Relaxed structures from a DFT study of a free-standing (010) film of 10 cation layers cut from θ (C2/m) Al2O3; indexed on a 11.8 × 2.9 × 5.6 Å cell, bare

They can include metastable forms, forms that only their symmetry keeps from distorting, and reference structures, such as a clean host or a free molecule. Many lattices were held, and may come from another functional. Learned potentials proposed many of the starting structures, and made any amorphous part.

A film (40 Al and 60 O atoms), relaxed in r2SCAN+rVV10:
100
Lattice="5.6099 0 0 2.7547 11.4199 0 0 0 30" pbc="T T F"
O 2.399 9.513 6.976
Al 8.028 10.878 7.949
Al 2.597 8.311 8.191
O 4.132 0.667 8.277
O 1.253 0.277 8.407
O 6.833 7.225 8.441
O 1.746 3.764 8.547
O 4.066 7.581 8.547
Al 1.381 2.013 8.828
Al 1.377 5.533 8.855
O 2.666 9.771 9.601
Al 5.356 7.559 9.694
Al 4.31 10.498 9.785
Al 4.242 1.153 9.907
O 5.586 5.579 9.89
O 5.662 9.433 9.932
O 2.722 5.575 9.997
O 2.707 2.042 10.067
O 5.738 2.058 10.084
Al 2.785 3.855 10.253
Al 7.026 9.619 11.198
O 4.183 0.093 11.304
Al 2.827 6.737 11.316
O 4.382 7.51 11.331
O 6.959 7.718 11.311
O 4.218 11.415 11.309
Al 5.562 4.68 11.374
O 1.475 3.715 11.534
O 4.053 3.803 11.506
Al 1.295 1.811 11.559
Al 5.564 7.517 12.733
O 2.604 9.631 12.7
Al 4.196 0.997 12.828
O 5.663 5.646 12.836
O 2.76 5.758 12.809
O 5.701 9.454 12.771
Al 4.177 10.385 12.757
O 5.736 1.822 12.927
O 2.68 1.959 12.892
Al 2.863 3.914 12.971
O 4.364 7.549 14.211
O 6.895 7.691 14.22
Al 7.056 9.614 14.172
O 4.226 11.355 14.239
O 4.16 0.047 14.291
O 1.519 3.722 14.334
Al 5.611 4.677 14.303
Al 2.81 6.747 14.25
Al 1.342 1.792 14.363
O 4.058 3.862 14.363
Al 5.524 7.501 15.637
O 2.63 9.572 15.637
Al 4.237 1.037 15.75
O 2.732 5.756 15.709
O 5.701 9.432 15.666
Al 4.183 10.387 15.697
O 5.791 1.84 15.789
O 2.713 1.981 15.78
Al 2.874 3.904 15.828
O 5.653 5.645 15.761
Al 7.045 9.624 17.029
O 4.309 7.532 17.073
O 6.862 7.669 17.108
O 4.188 0.048 17.191
O 1.519 3.744 17.229
Al 5.605 4.675 17.243
Al 2.768 6.706 17.172
O 4.236 11.356 17.164
Al 1.382 1.807 17.267
O 4.032 3.92 17.3
Al 5.477 7.521 18.441
O 5.658 9.425 18.466
O 2.626 9.512 18.494
Al 4.135 10.39 18.625
Al 4.255 1.027 18.684
O 5.81 1.799 18.669
O 2.777 2.008 18.689
O 5.646 5.705 18.691
O 2.756 5.802 18.695
Al 2.844 3.909 18.802
Al 6.968 9.564 19.746
O 4.311 7.768 19.916
O 6.89 7.752 19.932
O 6.905 11.284 20.003
O 1.481 3.723 20.068
Al 2.815 6.862 20.093
O 4.16 11.289 20.11
Al 5.738 4.787 20.214
Al 1.175 1.849 20.305
O 4.094 4.06 20.399
Al 5.56 11.243 21.145
Al 5.564 7.723 21.171
O 5.495 1.871 21.453
O 5.929 9.473 21.452
O 2.652 1.514 21.559
O 5.436 5.986 21.593
O 2.705 6.377 21.723
Al 4.025 2.601 21.809
Al 3.846 5.168 22.051
O 3.828 3.803 23.024

A film (40 Al and 60 O atoms), relaxed in r2SCAN+rVV10:
100
Lattice="5.6099 0 0 2.7547 11.4199 0 0 0 30.1" pbc="T T F"
O 5.966 1.905 7.018
Al 0.347 0.538 7.988
Al 5.778 3.097 8.245
O 4.241 10.741 8.303
O 1.547 4.177 8.487
O 7.122 11.14 8.452
O 4.313 3.828 8.617
O 6.633 7.643 8.592
Al 7.005 5.865 8.899
Al 7.003 9.401 8.861
O 5.722 1.64 9.643
Al 4.08 0.922 9.836
Al 3.021 3.847 9.765
O 2.802 5.826 9.926
Al 4.143 10.269 9.938
O 2.723 1.977 9.991
O 5.671 5.83 10.053
O 2.647 9.36 10.116
O 5.678 9.375 10.103
Al 5.602 7.556 10.276
Al 1.369 1.801 11.268
O 4.206 11.329 11.337
O 4.174 0.011 11.364
O 1.435 3.692 11.356
O 4.005 3.894 11.404
Al 5.562 4.662 11.373
Al 2.824 6.72 11.408
O 4.333 7.601 11.528
O 6.912 7.696 11.567
Al 7.092 9.612 11.58
Al 4.219 1.048 12.815
O 5.793 1.796 12.772
O 2.691 1.965 12.84
Al 2.829 3.882 12.826
O 5.625 5.633 12.875
O 2.72 5.748 12.864
O 5.711 9.464 12.917
O 2.656 9.609 12.945
Al 4.197 10.44 12.862
Al 5.528 7.481 12.971
O 4.176 0.093 14.306
Al 1.334 1.824 14.284
O 1.492 3.714 14.297
O 4.012 3.847 14.33
Al 5.572 4.638 14.326
Al 2.771 6.705 14.326
O 4.32 7.53 14.345
O 6.867 7.68 14.35
Al 7.047 9.651 14.347
O 4.242 11.397 14.32
Al 4.229 1.074 15.774
O 5.789 1.865 15.771
O 2.699 1.998 15.803
Al 2.856 3.889 15.816
O 5.625 5.619 15.795
O 2.703 5.735 15.78
Al 5.507 7.481 15.753
O 5.688 9.453 15.751
O 2.624 9.603 15.756
Al 4.174 10.428 15.775
Al 7.027 9.652 17.129
O 4.175 0.08 17.226
Al 2.748 6.693 17.238
O 4.289 7.523 17.155
O 6.844 7.668 17.183
O 4.225 11.384 17.237
Al 1.362 1.83 17.275
O 1.5 3.747 17.26
O 4.007 3.917 17.329
Al 5.581 4.664 17.286
Al 5.463 7.52 18.521
O 5.643 9.436 18.533
O 2.612 9.53 18.572
Al 4.239 1.051 18.727
O 5.795 1.819 18.696
O 2.756 2.021 18.744
O 5.627 5.701 18.737
Al 4.121 10.412 18.692
Al 2.821 3.912 18.832
O 2.739 5.803 18.763
Al 6.953 9.577 19.824
O 4.297 7.773 19.985
O 6.876 7.758 19.997
O 6.883 11.302 20.047
O 1.467 3.735 20.11
Al 2.801 6.863 20.162
O 4.143 11.306 20.175
Al 1.169 1.866 20.335
Al 5.721 4.79 20.265
O 4.078 4.072 20.457
Al 5.552 7.731 21.239
Al 5.549 11.267 21.202
O 5.486 1.885 21.483
O 5.922 9.489 21.509
O 2.642 1.535 21.613
O 5.432 5.992 21.648
O 2.703 6.391 21.796
Al 4.021 2.615 21.855
Al 3.842 5.174 22.112
O 3.833 3.808 23.082

A film (40 Al and 60 O atoms), relaxed in r2SCAN+rVV10:
100
Lattice="5.6099 0 0 2.7547 11.4199 0 0 0 30.1" pbc="T T F"
O 5.959 1.902 7.013
Al 0.341 0.536 7.984
Al 5.769 3.096 8.237
O 4.236 10.742 8.304
O 7.115 11.139 8.444
O 1.537 4.177 8.478
O 4.303 3.824 8.611
O 6.625 7.643 8.584
Al 6.996 5.865 8.89
Al 6.994 9.401 8.856
O 5.712 1.638 9.638
Al 4.068 0.92 9.827
Al 3.009 3.845 9.758
O 2.791 5.825 9.918
Al 4.135 10.267 9.939
O 2.711 1.975 9.982
O 5.66 5.83 10.042
O 2.638 9.359 10.112
O 5.67 9.373 10.098
Al 5.593 7.555 10.269
Al 1.355 1.798 11.256
O 1.421 3.69 11.347
O 4.195 11.326 11.338
O 4.162 0.009 11.354
O 3.992 3.893 11.396
Al 5.548 4.662 11.361
Al 2.813 6.721 11.399
O 4.322 7.603 11.519
O 6.901 7.696 11.561
Al 7.082 9.611 11.577
Al 4.204 1.045 12.804
O 5.779 1.791 12.758
O 2.676 1.963 12.83
Al 2.813 3.882 12.817
O 5.611 5.636 12.861
O 2.707 5.749 12.855
O 5.701 9.463 12.912
O 2.644 9.609 12.944
Al 4.186 10.436 12.866
Al 5.517 7.485 12.963
O 4.158 0.09 14.295
Al 1.317 1.818 14.263
O 1.472 3.71 14.283
O 3.996 3.847 14.319
Al 5.555 4.642 14.31
Al 2.76 6.708 14.315
O 4.308 7.539 14.335
O 6.858 7.687 14.346
O 4.228 11.392 14.326
Al 7.038 9.653 14.35
O 5.761 1.845 15.742
Al 5.497 7.499 15.745
Al 4.201 1.062 15.766
O 2.675 1.987 15.788
Al 2.837 3.887 15.805
O 5.613 5.635 15.771
O 2.693 5.739 15.77
O 5.68 9.463 15.755
O 2.614 9.619 15.767
Al 4.167 10.433 15.794
O 4.282 7.551 17.144
Al 7.031 9.655 17.15
O 4.135 0.074 17.226
Al 1.315 1.834 17.218
O 1.475 3.721 17.214
Al 5.575 4.666 17.25
Al 2.741 6.713 17.218
O 6.846 7.706 17.181
O 4.007 3.887 17.295
O 4.208 11.396 17.262
Al 5.455 7.531 18.514
O 5.708 1.796 18.643
O 5.638 9.455 18.569
O 2.624 9.593 18.629
Al 4.161 1.001 18.744
O 5.653 5.72 18.671
O 2.736 5.796 18.705
O 2.696 2.001 18.782
Al 2.892 3.92 18.839
Al 4.141 10.473 18.763
Al 6.944 9.559 19.865
O 1.476 3.727 20.036
O 4.294 7.73 19.988
O 6.897 7.724 19.982
Al 1.105 1.909 20.134
Al 2.809 6.792 20.147
O 6.896 11.308 20.12
O 1.53 0.023 20.242
Al 5.743 4.798 20.192
O 4.114 4.102 20.279
Al 5.566 7.634 21.229
Al 5.623 11.175 21.397
O 5.925 9.388 21.505
O 5.785 1.944 21.583
O 5.425 5.906 21.605
O 2.68 6.165 21.72
Al 3.836 4.924 21.94
O 3.193 0.936 22.55
Al 4.37 2.17 22.465
O 3.973 3.696 23.087

A film (40 Al and 60 O atoms), relaxed in r2SCAN+rVV10:
100
Lattice="5.6099 0 0 2.7547 11.4199 0 0 0 29.5" pbc="T T F"
O 1.89 6.276 7.04
O 7.562 9.05 7.007
Al 2.86 7.656 7.261
O 4.325 7.642 8.106
O 1.391 0.212 8.189
O 4.122 0.293 8.212
O 1.775 3.604 8.335
Al 7.103 10.036 8.289
Al 1.445 5.345 8.355
Al 1.43 1.857 8.593
O 5.717 5.719 9.511
O 5.711 9.445 9.526
Al 4.205 10.507 9.484
Al 5.236 7.564 9.567
Al 4.275 1.061 9.695
O 2.697 5.591 9.656
O 2.648 9.671 9.669
O 5.75 2.009 9.84
O 2.761 2.008 9.887
Al 2.779 3.828 9.946
Al 5.592 4.742 11.02
Al 2.717 6.71 11.019
O 6.844 7.705 11.028
O 4.272 7.522 11.078
Al 7.073 9.616 11.09
O 4.232 11.378 11.086
O 4.184 0.06 11.154
O 1.475 3.744 11.245
O 4.067 3.899 11.181
Al 1.315 1.789 11.285
O 5.64 5.674 12.525
O 2.715 5.783 12.534
Al 5.506 7.525 12.507
O 5.684 9.437 12.518
Al 4.163 10.392 12.536
Al 4.197 1.027 12.609
O 2.685 1.994 12.641
O 2.612 9.575 12.561
O 5.749 1.834 12.672
Al 2.856 3.936 12.661
Al 5.599 4.701 14.002
Al 2.782 6.761 13.982
O 4.342 7.552 13.969
O 6.866 7.7 13.986
Al 7.042 9.625 13.991
O 4.221 11.362 14.019
O 4.15 0.059 14.063
Al 1.334 1.805 14.098
O 1.506 3.745 14.063
O 4.046 3.889 14.053
O 2.722 5.769 15.436
Al 5.517 7.515 15.401
O 5.689 9.455 15.436
O 2.618 9.599 15.446
Al 4.21 1.051 15.517
O 5.77 1.842 15.53
O 2.684 1.99 15.513
Al 2.86 3.915 15.508
O 5.648 5.653 15.48
Al 4.171 10.411 15.497
O 4.322 7.544 16.827
Al 7.038 9.646 16.838
O 4.04 3.866 16.938
Al 2.769 6.737 16.89
O 6.867 7.705 16.858
O 4.142 0.074 16.965
Al 1.323 1.815 16.992
O 1.501 3.727 16.981
Al 5.591 4.683 16.963
O 4.212 11.384 16.974
Al 5.497 7.499 18.214
O 2.757 5.771 18.345
O 5.657 9.455 18.253
O 2.64 9.61 18.318
O 5.699 1.813 18.421
Al 2.891 3.907 18.409
O 5.66 5.669 18.413
Al 4.144 1.001 18.48
O 2.661 1.996 18.471
Al 4.164 10.452 18.478
O 6.943 7.719 19.612
Al 6.961 9.538 19.552
O 4.322 7.72 19.659
O 4.076 3.961 19.83
Al 2.847 6.772 19.803
O 6.879 11.302 19.843
Al 1.053 1.855 19.932
O 1.534 0.009 19.987
O 1.528 3.736 19.973
Al 5.633 4.797 20.015
Al 5.613 7.568 20.906
Al 5.626 11.056 21.144
Al 2.921 4.327 21.21
O 5.957 9.315 21.164
O 5.573 5.923 21.31
O 2.694 6.004 21.286
O 5.753 1.931 21.393
Al 4.287 1.948 22.238
O 3.314 0.571 22.457
O 3.382 3.344 22.493

A film (40 Al and 60 O atoms), relaxed in r2SCAN+rVV10:
100
Lattice="5.6099 0 0 2.7547 11.4199 0 0 0 29.5" pbc="T T F"
O 0.824 2.375 7.014
O 6.473 5.15 7.031
Al 5.515 3.764 7.263
O 4.053 3.771 8.113
O 4.26 11.132 8.214
O 6.992 11.212 8.186
Al 1.283 1.391 8.297
Al 6.934 6.07 8.348
O 6.606 7.814 8.33
Al 6.951 9.566 8.584
Al 4.179 0.92 9.479
O 2.672 1.975 9.529
O 2.668 5.699 9.497
Al 3.145 3.852 9.577
O 5.735 1.753 9.675
O 5.692 5.824 9.661
Al 4.107 10.364 9.696
O 2.632 9.414 9.832
Al 5.604 7.591 9.934
O 5.622 9.414 9.882
O 1.541 3.715 11.027
Al 5.667 4.705 11.03
Al 2.789 6.673 11.002
O 4.15 0.051 11.083
Al 1.309 1.811 11.103
O 4.112 3.894 11.087
O 4.314 7.515 11.166
O 6.906 7.675 11.238
O 4.198 11.367 11.154
Al 7.064 9.64 11.27
Al 4.219 1.047 12.528
O 2.696 1.991 12.524
Al 2.879 3.888 12.527
O 2.739 5.734 12.5
O 5.772 1.858 12.575
O 5.665 5.623 12.554
Al 5.525 7.475 12.635
O 5.694 9.435 12.63
Al 4.184 10.413 12.616
O 2.632 9.601 12.656
O 4.16 0.089 14.016
Al 1.33 1.818 14.033
O 1.514 3.718 14.009
O 4.034 3.85 14.001
Al 5.593 4.643 14.013
Al 2.775 6.702 13.969
O 4.329 7.511 14.019
O 6.872 7.67 14.038
Al 7.039 9.641 14.058
O 4.231 11.392 14.066
O 2.716 5.733 15.433
Al 5.518 7.484 15.441
Al 4.209 1.062 15.486
O 5.769 1.855 15.498
O 2.678 1.987 15.49
Al 2.863 3.887 15.466
O 5.642 5.616 15.483
O 5.685 9.454 15.46
O 2.618 9.613 15.48
Al 4.172 10.423 15.53
O 4.315 7.524 16.843
O 4.137 0.082 16.945
O 4.031 3.846 16.924
Al 2.762 6.712 16.883
O 6.863 7.69 16.869
Al 7.032 9.65 16.863
Al 1.314 1.817 16.971
O 1.496 3.714 16.974
Al 5.583 4.658 16.971
O 4.208 11.391 16.998
Al 5.492 7.485 18.229
O 2.749 5.758 18.345
O 5.651 9.45 18.261
O 2.633 9.61 18.332
O 5.691 1.812 18.411
Al 2.884 3.895 18.397
O 5.652 5.654 18.416
Al 4.136 1 18.469
O 2.651 1.99 18.472
Al 4.158 10.451 18.496
O 6.935 7.711 19.618
Al 6.953 9.534 19.565
O 4.315 7.712 19.667
O 4.068 3.952 19.823
Al 2.839 6.761 19.803
O 6.866 11.301 19.838
Al 1.049 1.853 19.92
O 1.525 0.006 20.001
O 1.521 3.73 19.97
Al 5.624 4.785 20.019
Al 5.605 7.56 20.915
Al 2.912 4.314 21.202
O 5.95 9.311 21.169
Al 5.623 11.056 21.15
O 5.566 5.913 21.312
O 2.688 5.992 21.285
O 5.751 1.933 21.385
Al 4.289 1.942 22.235
O 3.329 0.557 22.466
O 3.373 3.331 22.486

A film (40 Al and 60 O atoms), relaxed in r2SCAN+rVV10:
100
Lattice="5.6099 0 0 2.7547 11.4199 0 0 0 29.6" pbc="T T F"
O 1.889 6.275 7.039
O 7.574 9.048 6.99
Al 2.865 7.65 7.254
O 4.331 7.633 8.099
O 1.393 0.209 8.173
O 4.123 0.287 8.203
O 1.78 3.598 8.327
Al 7.109 10.03 8.273
Al 1.448 5.337 8.351
Al 1.435 1.852 8.585
O 5.72 5.707 9.507
O 5.716 9.438 9.515
Al 4.211 10.501 9.465
Al 5.241 7.553 9.561
Al 4.28 1.054 9.686
O 2.702 5.582 9.65
O 2.654 9.664 9.653
O 5.754 2.003 9.832
O 2.767 2.001 9.879
Al 2.785 3.82 9.942
Al 5.596 4.729 11.016
Al 2.72 6.699 11.015
O 6.846 7.694 11.014
O 4.19 0.054 11.146
O 4.276 7.511 11.072
Al 7.076 9.608 11.07
O 4.237 11.375 11.066
O 1.481 3.735 11.24
O 4.071 3.889 11.179
Al 1.319 1.785 11.28
O 5.643 5.658 12.523
O 2.719 5.771 12.53
Al 5.508 7.509 12.499
O 5.686 9.427 12.505
O 2.617 9.566 12.538
Al 4.166 10.386 12.51
Al 4.202 1.023 12.601
O 2.69 1.989 12.636
O 5.753 1.834 12.667
Al 2.863 3.926 12.664
Al 5.603 4.683 14.002
Al 2.784 6.744 13.982
O 4.345 7.532 13.962
O 6.867 7.681 13.969
Al 7.043 9.613 13.961
O 4.226 11.365 13.987
O 4.158 0.054 14.055
Al 1.341 1.808 14.101
O 1.515 3.738 14.064
O 4.049 3.876 14.063
O 2.728 5.752 15.439
Al 5.52 7.487 15.389
O 5.69 9.44 15.406
O 2.622 9.58 15.403
Al 4.172 10.402 15.446
Al 4.227 1.055 15.505
O 5.785 1.857 15.54
O 2.699 1.993 15.521
Al 2.869 3.905 15.532
O 5.647 5.626 15.484
O 4.321 7.521 16.818
O 6.859 7.658 16.828
Al 7.032 9.635 16.784
Al 2.772 6.712 16.896
O 4.223 11.372 16.918
O 4.181 0.079 16.952
Al 1.352 1.813 17.028
O 1.514 3.74 17.009
O 4.031 3.877 16.996
Al 5.591 4.668 16.978
Al 5.506 7.494 18.195
O 5.675 9.43 18.181
O 2.632 9.509 18.207
O 5.619 5.658 18.438
O 2.768 5.787 18.398
Al 4.144 10.358 18.354
Al 4.232 1.046 18.452
O 5.793 1.843 18.477
O 2.718 2.011 18.477
Al 2.861 3.907 18.481
Al 6.989 9.543 19.474
O 4.347 7.785 19.643
O 6.924 7.753 19.601
O 6.909 11.269 19.737
Al 2.858 6.875 19.791
O 4.142 11.243 19.848
O 4.009 3.936 20.032
Al 5.579 4.825 20.047
Al 1.199 1.772 20.087
O 1.503 3.838 20.059
Al 5.618 7.648 20.914
Al 5.555 11.137 20.873
O 5.978 9.422 21.171
O 2.675 1.391 21.292
O 5.571 1.873 21.299
O 5.611 5.991 21.311
O 2.728 6.271 21.349
Al 2.705 4.588 21.358
Al 4.044 2.451 21.638
O 3.328 3.643 22.61
